Relaxed structures from a DFT study of interstitial Cr in SiC (P63mc)

They can include metastable forms and reference structures, such as a clean host or a free molecule. Learned potentials proposed many of the starting structures, and made any amorphous part.

A periodic cell (C48CrSi48, charge -1, atomic moments summing to 0.3 μB), relaxed in r2SCAN:
97
Lattice="0 0 10.0772 9.2335 5.3309 0 0 10.6619 0" pbc="T T T"
Si 1.553 2.648 0.033
Si 0.002 5.327 0.018
Si 3.084 5.324 0.017
Si 6.162 5.339 0.018
Si 4.617 7.998 0.017
Si 0.017 10.667 0.033
Si 3.068 10.68 0.034
Si 6.156 10.665 0.016
Si 7.707 13.328 0.017
C 0 0.001 1.936
C 1.538 2.665 1.934
C 3.088 5.317 1.905
C 6.167 5.343 1.901
C 1.542 7.912 1.858
C 4.604 7.996 1.903
C 7.624 8.039 1.856
C 9.229 10.649 1.902
C 3.08 10.66 1.933
C 6.15 10.675 1.905
C 7.713 13.328 1.903
C 4.695 13.37 1.861
Si 1.531 4.438 2.55
Si 7.693 4.444 2.547
Si 4.638 4.457 2.529
Si 3.08 7.087 2.533
Si 6.134 7.113 2.522
Si 9.08 7.195 2.515
Si 1.545 9.602 2.5
Si 7.681 9.786 2.527
Si 6.178 12.447 2.533
Si 9.229 12.412 2.523
Si 3.221 12.515 2.478
Si 4.61 9.771 2.551
Cr 1.541 0.89 3.369
C 3.16 1.826 4.431
C 1.534 4.445 4.433
C 4.624 4.45 4.424
C 7.683 4.436 4.433
C 3.072 7.093 4.426
C 6.138 7.114 4.422
C 9.146 7.146 4.443
C 1.526 9.678 4.438
C 4.615 9.769 4.433
C 7.678 9.777 4.423
C 6.165 12.442 4.426
C 9.229 12.422 4.423
Si 1.541 2.666 5.047
Si 3.081 5.321 5.049
Si 6.156 5.339 5.049
Si 4.602 7.995 5.049
Si 3.077 10.664 5.045
Si 6.149 10.67 5.048
Si 9.224 10.651 5.049
Si 7.701 13.323 5.049
Si 4.635 2.676 5.055
Si 9.222 5.323 5.052
Si 1.534 7.972 5.056
Si 7.67 8.005 5.056
C 0.005 0.002 6.937
C 1.539 2.66 6.935
C 4.63 2.673 6.948
C 3.082 5.325 6.935
C 6.16 5.337 6.939
C 1.538 7.982 6.949
C 4.609 7.995 6.937
C 7.682 8.003 6.949
C 3.073 10.665 6.935
C 6.153 10.667 6.935
C 9.229 10.655 6.938
C 7.702 13.327 6.938
Si 1.539 0.888 7.566
Si 0.001 3.55 7.572
Si 3.081 3.551 7.57
Si 1.541 6.204 7.569
Si 4.616 6.219 7.572
Si 7.699 6.222 7.573
Si 0.005 8.886 7.572
Si 3.076 8.886 7.572
Si 6.143 8.893 7.569
Si 7.694 11.55 7.572
Si 4.617 11.554 7.57
Si 6.17 14.223 7.572
C 1.541 0.89 9.463
C 0.008 3.552 9.471
C 3.085 3.555 9.467
C 1.546 6.204 9.456
C 4.62 6.222 9.466
C 7.704 6.223 9.471
C 0.009 8.889 9.47
C 3.082 8.889 9.47
C 6.146 8.896 9.454
C 4.623 11.554 9.467
C 7.699 11.55 9.467
C 6.178 14.226 9.458
Si 4.633 2.675 10.068
Si 1.541 7.979 10.066
Si 7.678 8.008 10.066

A periodic cell (C48CrSi48, charge -1, atomic moments summing to 1.6 μB), relaxed in r2SCAN:
97
Lattice="0 0 10.0772 9.2335 5.3309 0 0 10.6619 0" pbc="T T T"
Si 0.013 0.008 0.029
Si 1.537 2.649 0.028
Si 3.082 5.328 0.018
Si 6.16 5.335 0.018
Si 4.613 7.995 0.018
Si 3.062 10.669 0.028
Si 6.156 10.666 0.018
Si 9.232 10.658 0.018
Si 7.7 13.328 0.018
C 1.545 2.679 1.915
C 3.088 5.319 1.903
C 6.162 5.344 1.902
C 1.542 7.899 1.869
C 4.604 7.997 1.905
C 7.613 8.046 1.868
C 9.229 10.649 1.905
C 3.093 10.659 1.915
C 6.151 10.675 1.903
C 7.71 13.324 1.902
C 4.702 13.375 1.866
C 9.219 15.983 1.916
Si 3.22 1.859 2.444
Si 9.086 7.178 2.44
Si 1.526 9.611 2.44
Si 1.541 4.439 2.543
Si 7.694 4.441 2.539
Si 4.631 4.458 2.527
Si 3.084 7.085 2.527
Si 6.135 7.114 2.53
Si 4.615 9.776 2.543
Si 7.678 9.789 2.527
Si 6.177 12.442 2.527
Si 9.228 12.417 2.53
Cr 1.542 0.89 3.335
C 4.62 4.446 4.423
C 7.679 4.433 4.431
C 1.539 4.457 4.431
C 0 7.103 4.425
C 3.079 7.104 4.424
C 6.152 7.109 4.425
C 4.629 9.766 4.431
C 7.692 9.775 4.423
C 6.161 12.44 4.423
C 3.118 1.8 4.459
C 9.191 7.124 4.456
C 1.532 9.728 4.456
Si 1.54 2.705 5.071
Si 4.627 2.671 5.058
Si 3.084 5.331 5.051
Si 6.153 5.335 5.051
Si 9.196 5.309 5.071
Si 1.539 7.986 5.055
Si 4.615 7.992 5.05
Si 7.687 8 5.055
Si 3.112 10.642 5.071
Si 6.16 10.665 5.05
Si 9.229 10.662 5.051
Si 7.697 13.322 5.05
C 3.08 5.328 6.937
C 6.154 5.333 6.938
C 1.54 7.988 6.946
C 4.613 7.994 6.938
C 7.688 8 6.945
C 6.155 10.665 6.937
C 9.229 10.659 6.938
C 4.623 13.33 6.947
C 7.697 13.324 6.938
C 1.538 2.668 6.951
C 9.23 5.328 6.95
C 3.08 10.659 6.952
Si 1.539 0.888 7.573
Si 3.083 3.555 7.579
Si 1.54 6.209 7.572
Si 4.617 6.218 7.576
Si 7.691 6.222 7.579
Si 0.002 8.88 7.579
Si 3.079 8.88 7.58
Si 6.147 8.89 7.571
Si 9.23 8.887 7.579
Si 7.695 11.549 7.576
Si 4.621 11.552 7.579
Si 6.165 14.22 7.573
C 1.54 0.889 9.459
C 0 3.557 9.47
C 3.083 3.554 9.47
C 1.542 6.206 9.457
C 4.62 6.221 9.468
C 7.695 6.224 9.469
C 0.006 8.882 9.469
C 3.081 8.883 9.471
C 6.145 8.893 9.456
C 4.62 11.553 9.47
C 7.698 11.551 9.468
C 6.174 14.225 9.458
Si 4.634 2.674 10.07
Si 1.543 7.982 10.073
Si 7.684 8.006 10.073

A periodic cell (C48CrSi48, charge +1, atomic moments summing to 0.8 μB), relaxed in r2SCAN:
97
Lattice="0 0 10.0772 9.2335 5.3309 0 0 10.6619 0" pbc="T T T"
C 1.537 2.675 1.905
C 4.686 2.705 1.853
C 3.084 5.32 1.888
C 6.16 5.34 1.888
C 9.223 5.325 1.904
C 1.537 7.915 1.854
C 4.604 7.994 1.888
C 7.623 8.036 1.854
C 3.086 10.655 1.905
C 6.15 10.672 1.887
C 9.225 10.651 1.888
C 7.706 13.326 1.888
Si 3.219 1.858 2.456
Si 7.682 4.435 2.531
Si 1.537 4.453 2.531
Si 4.63 4.463 2.521
Si 3.087 7.082 2.521
Si 6.126 7.109 2.521
Si 9.088 7.189 2.457
Si 1.537 9.607 2.458
Si 4.625 9.766 2.531
Si 7.677 9.794 2.521
Si 6.18 12.44 2.521
Si 9.219 12.413 2.521
Cr 1.537 0.888 3.304
C 3.108 1.794 4.441
C 4.617 4.443 4.412
C 7.679 4.433 4.417
C 1.538 4.457 4.416
C 3.076 7.105 4.413
C 6.152 7.108 4.412
C 9.198 7.126 4.439
C 1.537 9.734 4.439
C 4.629 9.765 4.416
C 7.691 9.773 4.413
C 6.156 12.439 4.412
C 9.232 12.435 4.413
Si 3.083 5.332 5.044
Si 6.15 5.334 5.044
Si 4.614 7.989 5.044
Si 6.16 10.665 5.044
Si 9.227 10.663 5.044
Si 7.695 13.32 5.044
Si 1.538 2.713 5.068
Si 4.63 2.673 5.052
Si 9.191 5.306 5.068
Si 1.538 7.98 5.051
Si 7.68 8.003 5.05
Si 3.12 10.637 5.067
C 1.538 2.667 6.939
C 4.622 2.668 6.934
C 3.08 5.328 6.927
C 6.156 5.334 6.927
C 9.232 5.33 6.939
C 1.538 7.989 6.933
C 4.613 7.994 6.927
C 7.688 7.999 6.933
C 3.08 10.659 6.939
C 6.155 10.665 6.927
C 9.23 10.659 6.927
C 7.698 13.326 6.927
Si 3.083 3.556 7.561
Si 6.165 3.559 7.555
Si 1.539 6.208 7.554
Si 4.617 6.219 7.559
Si 7.691 6.222 7.561
Si 0.001 8.879 7.561
Si 3.078 8.879 7.561
Si 6.147 8.89 7.554
Si 9.229 8.886 7.561
Si 1.54 11.55 7.558
Si 7.695 11.55 7.559
Si 4.622 11.553 7.561
C 6.169 3.561 9.444
C 1.54 6.204 9.444
C 6.143 8.892 9.444
C 1.54 0.888 9.455
C 3.082 3.552 9.457
C 4.617 6.219 9.454
C 7.695 6.223 9.457
C 0.004 8.883 9.457
C 3.075 8.882 9.457
C 9.23 8.883 9.457
C 4.618 11.554 9.457
C 7.695 11.55 9.454
Si 4.635 2.676 10.045
Si 1.538 7.973 10.046
Si 7.675 8.007 10.046
Si 0.005 0.002 10.072
Si 1.538 2.66 10.072
Si 3.079 5.327 10.075
Si 6.157 5.334 10.075
Si 4.612 7.995 10.076
Si 3.073 10.663 10.072
Si 6.154 10.665 10.075
Si 9.231 10.658 10.075
Si 7.698 13.326 10.075

A periodic cell (C48CrSi48, charge +1, atomic moments summing to 2.3 μB), relaxed in r2SCAN:
97
Lattice="0 0 10.0772 9.2335 5.3309 0 0 10.6619 0" pbc="T T T"
Si 3.074 5.325 0
Si 6.149 10.661 0
C 4.696 2.711 1.845
C 1.524 2.661 1.905
C 3.076 5.315 1.89
C 6.152 5.343 1.884
C 9.197 5.309 1.862
C 1.532 7.924 1.854
C 4.599 7.991 1.887
C 7.629 8.026 1.854
C 9.221 10.649 1.887
C 3.067 10.652 1.905
C 6.141 10.667 1.89
C 7.703 13.317 1.884
Si 3.219 1.859 2.392
Si 1.527 4.447 2.532
Si 7.673 4.43 2.512
Si 4.626 4.465 2.522
Si 3.079 7.085 2.519
Si 6.126 7.109 2.518
Si 9.096 7.149 2.451
Si 1.506 9.634 2.451
Si 4.614 9.761 2.532
Si 7.675 9.786 2.519
Si 6.18 12.436 2.522
Si 9.22 12.413 2.518
Cr 1.65 0.952 3.471
C 7.678 4.433 4.406
C 1.536 4.467 4.419
C 4.623 4.451 4.413
C 0.002 7.106 4.409
C 3.079 7.106 4.411
C 6.155 7.111 4.409
C 9.188 7.117 4.424
C 1.525 9.729 4.424
C 4.637 9.758 4.419
C 7.693 9.775 4.411
C 6.166 12.44 4.413
C 3.152 1.82 4.472
Si 3.087 5.336 5.044
Si 6.156 5.339 5.039
Si 1.54 7.978 5.047
Si 4.618 7.985 5.043
Si 7.679 8.006 5.047
Si 6.165 10.667 5.043
Si 9.225 10.668 5.043
Si 7.702 13.323 5.039
Si 1.541 2.741 5.096
Si 4.658 2.689 5.064
Si 9.185 5.303 5.065
Si 3.145 10.625 5.096
C 4.631 2.673 6.946
C 3.081 5.327 6.927
C 6.157 5.336 6.922
C 9.231 5.329 6.932
C 1.542 7.988 6.929
C 4.614 7.993 6.926
C 7.689 8.003 6.929
C 6.154 10.666 6.927
C 9.229 10.661 6.926
C 7.7 13.325 6.922
C 1.536 2.67 6.951
C 3.08 10.656 6.951
Si 1.535 0.886 7.557
Si 3.087 3.557 7.567
Si 6.174 3.564 7.556
Si 1.54 6.207 7.554
Si 4.618 6.218 7.559
Si 7.689 6.226 7.554
Si 0.004 8.876 7.554
Si 3.079 8.872 7.565
Si 6.146 8.891 7.554
Si 9.224 8.891 7.565
Si 4.625 11.555 7.567
Si 7.695 11.551 7.559
C 6.175 3.564 9.44
C 1.536 6.202 9.444
C 7.685 6.227 9.444
C 0.002 8.872 9.445
C 6.14 8.89 9.444
C 1.528 0.882 9.451
C 3.079 3.548 9.462
C 4.612 6.216 9.454
C 3.072 8.878 9.457
C 9.224 8.882 9.457
C 7.69 11.547 9.454
C 4.612 11.554 9.462
Si 4.641 2.679 10.04
Si 1.534 7.971 10.047
Si 7.67 8.004 10.047
Si 1.531 2.654 10.069
Si 6.154 5.335 10.072
Si 9.216 5.32 10.053
Si 4.608 7.993 10.075
Si 3.063 10.661 10.069
Si 9.227 10.656 10.075
Si 7.697 13.323 10.072

A periodic cell (C48CrSi48, charge +3, atomic moments summing to 2.4 μB), relaxed in r2SCAN:
97
Lattice="0 0 10.0772 9.2335 5.3309 0 0 10.6619 0" pbc="T T T"
C 4.708 2.718 1.841
C 1.538 7.889 1.842
C 7.601 8.049 1.842
C 0.017 0.01 1.922
C 1.537 2.643 1.921
C 3.083 5.311 1.888
C 6.17 5.345 1.887
C 4.595 7.999 1.887
C 9.226 10.641 1.886
C 3.058 10.671 1.921
C 6.141 10.677 1.887
C 7.714 13.332 1.887
Si 3.251 1.877 2.405
Si 9.056 7.207 2.405
Si 1.536 9.571 2.405
Si 7.677 4.432 2.541
Si 1.537 4.46 2.541
Si 4.636 4.472 2.52
Si 3.092 7.073 2.519
Si 6.116 7.11 2.52
Si 4.631 9.763 2.541
Si 7.671 9.803 2.519
Si 6.191 12.441 2.52
Si 9.216 12.403 2.52
Cr 1.537 0.888 3.386
C 0 1.776 4.401
C 3.074 1.775 4.403
C 4.608 4.438 4.409
C 7.669 4.428 4.422
C 1.538 4.469 4.423
C 3.078 7.115 4.41
C 6.159 7.102 4.411
C 1.538 9.774 4.4
C 4.639 9.758 4.423
C 7.7 9.77 4.41
C 6.148 12.433 4.409
C 9.23 12.445 4.41
Si 4.64 2.679 5.054
Si 1.538 2.76 5.11
Si 3.086 5.342 5.053
Si 6.14 5.331 5.053
Si 9.149 5.282 5.11
Si 1.537 7.967 5.052
Si 4.621 7.982 5.053
Si 7.668 8.01 5.052
Si 3.16 10.613 5.11
Si 6.169 10.663 5.053
Si 9.223 10.672 5.053
Si 7.687 13.313 5.053
C 4.612 2.663 6.929
C 3.081 5.331 6.93
C 6.153 5.332 6.929
C 1.538 8 6.927
C 4.615 7.993 6.929
C 7.697 7.993 6.927
C 6.157 10.664 6.93
C 9.23 10.661 6.93
C 7.695 13.324 6.929
C 1.538 2.667 6.95
C 9.231 5.329 6.95
C 3.079 10.66 6.95
Si 1.539 0.888 7.56
Si 3.086 3.563 7.567
Si 6.164 3.558 7.552
Si 1.539 6.209 7.552
Si 4.617 6.219 7.566
Si 7.682 6.221 7.567
Si 3.082 8.872 7.567
Si 6.147 8.889 7.552
Si 9.225 8.894 7.567
Si 7.695 11.55 7.566
Si 4.629 11.552 7.567
Si 9.229 14.203 7.567
C 6.171 3.563 9.438
C 1.54 6.202 9.439
C 6.142 8.894 9.439
C 1.54 0.888 9.451
C 3.082 3.551 9.463
C 4.618 6.219 9.458
C 7.697 6.224 9.462
C 0.005 8.883 9.462
C 3.074 8.883 9.462
C 9.231 8.882 9.462
C 4.616 11.555 9.463
C 7.695 11.55 9.458
Si 4.643 2.681 10.031
Si 1.539 7.965 10.031
Si 7.667 8.011 10.031
Si 0.006 0.003 10.052
Si 1.538 2.658 10.052
Si 3.08 5.329 10.072
Si 6.155 5.332 10.072
Si 4.615 7.994 10.072
Si 3.071 10.664 10.052
Si 6.156 10.664 10.072
Si 9.231 10.661 10.071
Si 7.696 13.326 10.072

A periodic cell (C48CrSi48, charge -1, atomic moments summing to 0.3 μB), relaxed in r2SCAN:
97
Lattice="0 0 10.0772 9.2335 5.3309 0 0 10.6619 0" pbc="T T T"
Si 4.626 2.694 0.008
Si 0.005 5.326 0
Si 1.528 7.99 0.007
Si 7.724 7.989 0.009
Si 0.013 10.658 -0.001
Si 6.172 10.672 0.004
Si 7.693 13.335 0
C 1.551 2.669 1.887
C 4.622 2.685 1.899
C 0.003 5.328 1.889
C 3.079 5.34 1.887
C 6.165 5.34 1.887
C 1.531 7.991 1.901
C 4.622 8.007 1.886
C 7.713 7.992 1.901
C 0.009 10.659 1.887
C 3.088 10.662 1.886
C 6.159 10.664 1.889
C 7.693 13.332 1.888
Si 0.018 1.77 2.521
Si 1.544 4.445 2.523
Si 7.699 4.446 2.523
Si 4.62 4.462 2.52
Si 3.08 7.114 2.521
Si 6.16 7.114 2.523
Si 1.545 9.772 2.521
Si 4.622 9.777 2.516
Si 7.697 9.772 2.523
Si 3.085 12.441 2.521
Si 6.155 12.443 2.522
Si 9.224 12.434 2.523
C 0.018 1.769 4.405
C 1.543 4.445 4.417
C 7.698 4.446 4.417
C 4.619 4.464 4.405
C 3.08 7.113 4.417
C 6.158 7.114 4.42
C 1.542 9.774 4.418
C 4.624 9.78 4.414
C 7.695 9.773 4.421
C 3.083 12.44 4.419
C 6.154 12.441 4.42
C 9.221 12.433 4.408
Si 1.548 2.667 5.043
Si 4.622 2.691 5.016
Si 0 5.328 5.045
Si 3.079 5.34 5.043
Si 6.162 5.338 5.043
Si 1.529 7.991 5.018
Si 7.719 7.989 5.018
Si 0.007 10.66 5.043
Si 7.69 13.329 5.045
Si 4.615 8.019 5.058
Si 3.095 10.652 5.059
Si 6.15 10.66 5.06
C 1.555 2.667 6.929
C 4.619 2.751 6.885
C 3.073 5.346 6.931
C 6.165 5.346 6.928
C 1.471 7.956 6.89
C 7.769 7.958 6.886
C 0.01 10.651 6.931
C 9.228 10.652 6.93
C 7.683 13.329 6.93
C 4.622 7.997 6.96
C 3.08 10.665 6.96
C 6.158 10.666 6.965
Si 2.942 8.808 7.513
Si 6.308 8.798 7.537
Si 4.619 11.726 7.534
Si 1.549 0.894 7.579
Si 0.028 3.551 7.552
Si 3.077 3.577 7.557
Si 6.166 3.581 7.551
Si 1.525 6.206 7.559
Si 4.627 6.224 7.578
Si 7.715 6.208 7.556
Si 7.701 11.554 7.573
Si 9.216 14.21 7.559
Cr 4.623 9.776 8.396
C 6.167 3.575 9.45
C 1.546 0.897 9.461
C 0.023 3.552 9.451
C 3.089 3.574 9.453
C 1.537 6.219 9.454
C 4.627 6.22 9.461
C 7.718 6.219 9.452
C 3.003 8.841 9.46
C 6.248 8.849 9.473
C 0 8.884 9.454
C 4.634 11.649 9.47
C 7.711 11.56 9.46
Si 1.558 2.672 10.076
Si 3.08 5.344 10.076
Si 6.171 5.344 10.076
Si 4.623 7.998 10.076
Si 3.084 10.666 10.074

A periodic cell (C48CrSi48, charge -1, atomic moments summing to 0.6 μB), relaxed in r2SCAN:
97
Lattice="0 0 10.0772 9.2335 5.3309 0 0 10.6619 0" pbc="T T T"
Si 4.628 2.674 0.01
Si 6.179 5.346 0.009
Si 1.551 7.998 0.009
Si 4.641 8.007 0.009
Si 7.712 8.007 0.006
Si 0.015 10.655 0.011
Si 3.088 10.655 0.011
Si 6.158 10.676 0.017
Si 7.696 13.34 0.017
C 1.558 2.656 1.871
C 0.015 5.338 1.889
C 3.114 5.346 1.863
C 6.182 5.341 1.894
C 1.552 8.002 1.896
C 4.638 8.008 1.894
C 7.711 8.004 1.893
C 0.014 10.661 1.895
C 3.095 10.658 1.897
C 6.164 10.669 1.901
C 4.633 13.332 1.895
C 7.705 13.338 1.902
Si 0.013 1.777 2.516
Si 1.577 4.443 2.469
Si 4.642 4.451 2.516
Si 0.01 7.113 2.528
Si 3.098 7.118 2.515
Si 6.173 7.116 2.532
Si 1.551 9.775 2.533
Si 4.631 9.778 2.537
Si 7.705 9.78 2.524
Si 3.093 12.435 2.521
Si 6.167 12.445 2.534
Si 7.711 15.11 2.537
C 1.683 4.439 4.296
C 4.684 4.455 4.405
C 6.178 7.121 4.424
C 9.219 7.07 4.401
C 3.118 7.157 4.404
C 1.548 9.766 4.425
C 4.627 9.781 4.427
C 7.654 9.782 4.409
C 3.101 12.407 4.409
C 6.157 12.448 4.426
C 9.218 12.472 4.416
C 7.71 15.109 4.426
Si 4.616 2.681 5.045
Si 3.219 5.418 5.022
Si 1.526 2.512 5.055
Si 6.197 5.347 5.053
Si 1.552 7.981 5.05
Si 4.651 8.021 5.053
Si 7.727 8.014 5.051
Si 0.011 10.641 5.055
Si 3.09 10.644 5.055
Si 6.14 10.68 5.059
Si 9.061 10.753 5.114
Si 7.684 13.348 5.059
Cr 1.505 4.45 6.115
C 6.186 5.348 6.937
C 1.551 8.013 6.93
C 4.643 8.016 6.938
C 7.689 7.994 6.934
C 0.009 10.648 6.94
C 3.088 10.647 6.939
C 6.142 10.678 6.945
C 4.637 13.329 6.926
C 7.684 13.35 6.943
C 1.571 2.555 7.001
C 3.195 5.38 6.967
C 9.125 10.745 7.034
Si 3.129 3.539 7.588
Si 6.161 3.579 7.561
Si 4.656 6.241 7.574
Si 7.719 6.221 7.565
Si 1.544 6.262 7.572
Si 0.002 8.879 7.564
Si 3.098 8.881 7.561
Si 6.168 8.905 7.566
Si 9.205 8.876 7.558
Si 1.552 11.523 7.584
Si 4.608 11.556 7.563
Si 7.662 11.584 7.599
C 0.012 3.558 9.452
C 3.096 3.562 9.467
C 6.162 3.571 9.462
C 1.559 6.228 9.46
C 4.658 6.243 9.465
C 7.72 6.228 9.462
C 0.009 8.88 9.462
C 3.095 8.88 9.461
C 6.175 8.902 9.462
C 1.552 11.524 9.474
C 4.618 11.559 9.463
C 7.678 11.575 9.489
Si 1.552 2.655 10.058
Si 0.004 5.342 10.064
Si 3.11 5.348 10.059

A periodic cell (C48CrSi48, charge -1, atomic moments summing to 2.1 μB), relaxed in r2SCAN:
97
Lattice="0 0 10.0772 9.2335 5.3309 0 0 10.6619 0" pbc="T T T"
Si 6.175 5.343 0.006
Si 1.549 8.009 0.016
Si 4.637 8.006 0.006
Si 7.707 8.003 0.009
Si 0.013 10.659 0.009
Si 3.088 10.659 0.01
Si 6.159 10.673 0.011
Si 4.636 13.328 0.017
Si 7.697 13.338 0.012
C 1.553 2.66 1.879
C 0.004 5.343 1.879
C 3.102 5.343 1.878
C 6.177 5.341 1.891
C 1.552 8.008 1.895
C 4.637 8.008 1.891
C 7.706 8.002 1.892
C 0.011 10.662 1.894
C 3.093 10.661 1.896
C 6.163 10.668 1.896
C 4.637 13.329 1.895
C 7.705 13.338 1.898
Si 0.01 1.778 2.516
Si 1.551 4.448 2.491
Si 4.641 4.446 2.512
Si 0.011 7.118 2.523
Si 3.095 7.123 2.512
Si 6.171 7.115 2.531
Si 1.551 9.78 2.533
Si 4.63 9.78 2.534
Si 7.703 9.779 2.52
Si 3.096 12.439 2.519
Si 6.17 12.443 2.535
Si 7.708 15.11 2.534
C 1.589 4.449 4.318
C 4.677 4.442 4.397
C 0.002 7.14 4.41
C 3.11 7.15 4.397
C 6.18 7.119 4.424
C 9.232 7.087 4.402
C 1.552 9.774 4.425
C 4.632 9.78 4.424
C 7.679 9.778 4.406
C 3.114 12.416 4.406
C 6.168 12.445 4.426
C 7.712 15.111 4.423
Si 1.552 2.564 5.014
Si 4.628 2.675 5.05
Si 3.197 5.392 4.974
Si 9.148 10.719 5.044
Si 6.19 5.344 5.051
Si 1.555 7.99 5.052
Si 4.647 8.014 5.051
Si 7.73 8.014 5.054
Si 0.015 10.653 5.054
Si 3.095 10.652 5.055
Si 6.159 10.675 5.057
Si 7.698 13.341 5.057
Cr 1.574 4.46 6.279
C 6.18 5.344 6.936
C 3.187 5.387 6.936
C 1.547 8.025 6.934
C 4.638 8.013 6.936
C 7.694 7.997 6.937
C 0.002 10.649 6.937
C 3.089 10.645 6.938
C 6.141 10.671 6.939
C 4.652 13.318 6.932
C 7.686 13.351 6.94
C 1.561 2.541 6.974
C 9.118 10.749 6.989
Si 3.14 3.491 7.623
Si 6.166 3.575 7.561
Si 4.655 6.243 7.569
Si 7.717 6.224 7.562
Si 1.501 6.291 7.618
Si 3.097 8.883 7.561
Si 6.17 8.902 7.563
Si 9.208 8.884 7.588
Si 1.546 11.514 7.574
Si 4.613 11.547 7.562
Si 7.661 11.58 7.579
Si 9.231 14.214 7.563
C 0.007 3.558 9.468
C 3.1 3.554 9.486
C 6.163 3.568 9.46
C 1.551 6.236 9.483
C 4.647 6.236 9.463
C 7.715 6.227 9.459
C 0.008 8.884 9.461
C 3.094 8.883 9.46
C 6.172 8.898 9.46
C 1.551 11.53 9.469
C 4.619 11.557 9.461
C 7.678 11.573 9.474
Si 1.548 2.657 10.07
Si 3.1 5.344 10.071
Si 9.229 10.675 10.07

A periodic cell (C48CrSi48, charge -2, atomic moments summing to 1.3 μB), relaxed in r2SCAN:
97
Lattice="0 0 10.0772 9.2335 5.3309 0 0 10.6619 0" pbc="T T T"
C 9.219 5.342 1.845
C 1.534 7.993 1.845
C 3.088 10.677 1.845
C 1.534 2.673 1.869
C 4.62 2.677 1.87
C 3.074 5.33 1.873
C 6.143 5.338 1.871
C 4.613 8.002 1.869
C 7.684 8.008 1.873
C 6.16 10.67 1.87
C 9.228 10.661 1.873
C 7.691 13.333 1.867
Si 3.077 1.787 2.495
Si 1.534 4.445 2.512
Si 4.611 4.449 2.513
Si 7.687 4.451 2.495
Si 3.07 7.112 2.5
Si 6.147 7.114 2.51
Si 9.225 7.113 2.498
Si 1.538 9.783 2.466
Si 4.616 9.781 2.496
Si 7.692 9.78 2.515
Si 6.156 12.446 2.509
Si 9.23 12.443 2.497
C 1.564 9.799 4.273
C 3.099 1.817 4.38
C 1.536 4.437 4.402
C 4.616 4.45 4.401
C 7.656 4.451 4.38
C 3.089 7.084 4.385
C 6.143 7.121 4.4
C 9.209 7.143 4.383
C 4.655 9.783 4.38
C 7.694 9.78 4.403
C 9.216 12.414 4.381
C 6.164 12.451 4.398
Si 1.537 2.648 5.028
Si 4.633 2.684 5.031
Si 0.001 5.32 5.035
Si 3.075 5.32 5.034
Si 6.139 5.35 5.033
Si 9.13 5.391 5.028
Si 1.532 7.892 5.029
Si 4.595 8.014 5.029
Si 7.676 8.011 5.035
Si 3.174 10.725 5.005
Si 6.173 10.678 5.032
Si 7.716 13.348 5.028
Cr 1.529 9.774 6.199
C 1.535 2.679 6.907
C 4.637 2.688 6.914
C 3.076 5.303 6.915
C 6.123 5.349 6.915
C 4.62 7.998 6.907
C 7.663 8.02 6.917
C 9.227 10.635 6.917
C 3.199 10.74 6.949
C 6.179 10.68 6.915
C 7.679 13.325 6.91
C 9.099 5.409 6.974
C 1.537 7.852 6.98
Si 3.086 3.539 7.533
Si 6.16 3.579 7.535
Si 4.589 6.224 7.533
Si 6.141 8.911 7.532
Si 9.218 8.869 7.535
Si 4.646 11.574 7.549
Si 7.712 11.552 7.535
Si 9.2 14.204 7.548
Si 1.534 0.923 7.551
Si 1.537 6.181 7.551
Si 7.655 6.246 7.55
Si 3.098 8.87 7.553
C 1.536 0.897 9.438
C 3.079 3.546 9.435
C 6.159 3.57 9.436
C 1.534 6.187 9.449
C 4.598 6.228 9.435
C 7.656 6.244 9.448
C 3.079 8.891 9.44
C 6.143 8.901 9.435
C 9.224 8.877 9.437
C 4.644 11.573 9.446
C 7.705 11.556 9.435
C 9.223 14.22 9.438
Si 9.213 5.345 10.031
Si 1.534 7.985 10.03
Si 3.087 10.676 10.034
Si 1.534 2.664 10.061
Si 4.625 2.674 10.061
Si 3.069 5.323 10.062
Si 6.139 5.347 10.062
Si 4.607 8.005 10.061
Si 7.676 8.005 10.063
Si 6.162 10.676 10.061
Si 9.232 10.653 10.063
Si 7.695 13.336 10.059
